Relaxed point defects in Ga2BeSiN4 (I-4)

Each is one defect in a periodic cell, named by the atoms that it adds and removes. Nearby atoms may have rearranged, and its site needn't be the most stable one. Unless it was free, the lattice is the bulk crystal's, which may come from another functional.

One interstitial H atom (Be5Ga10HN20Si5, net moment 1 μB), relaxed in r2SCAN with the lattice free:
41
Lattice="-2.1503 -6.4322 4.244 6.4584 -2.1629 4.2193 2.1058 6.4724 4.2823" pbc="T T T"
Ga 0 -2.237 2.044
Si 2.229 0.014 2.035
N 1.249 -1.084 3.021
N -1.082 -3.37 3.17
N 3.227 0.911 3.156
N 1.105 3.372 3.196
H 0.668 -0.518 3.624
Be 0.027 -4.282 4.227
Ga 2.157 2.126 4.241
Ga 2.244 -2.223 4.255
Be 4.326 -0.009 4.262
N -0.899 -5.359 5.312
N 0.947 -3.184 5.316
N 5.272 -3.212 5.3
N 3.387 -1.093 5.322
N 5.242 1.095 5.317
N 3.374 3.191 5.305
N 0.934 1.129 5.37
Ga 6.479 0.002 6.343
Ga 2.177 -4.273 6.368
Si 4.335 -2.152 6.362
Si 0.01 -2.13 6.382
Ga 2.169 0.013 6.391
Si 4.316 2.153 6.372
N 3.267 -3.059 7.423
N 1.052 -1.191 7.435
N 5.385 -1.206 7.396
N 3.254 1.244 7.44
N 5.383 3.092 7.408
N 3.267 -7.356 7.473
Ga 4.323 -4.302 8.473
Be 2.144 -2.127 8.488
Ga -0.006 0.035 8.53
Ga 4.333 0.016 8.535
Be 6.454 2.176 8.491
Be 6.011 -1.767 8.907
N 3.028 -1.027 9.531
N 5.515 -3.255 9.573
N 5.517 1.152 9.585
Ga 4.31 -2.059 10.603
Si 6.387 0.007 10.615
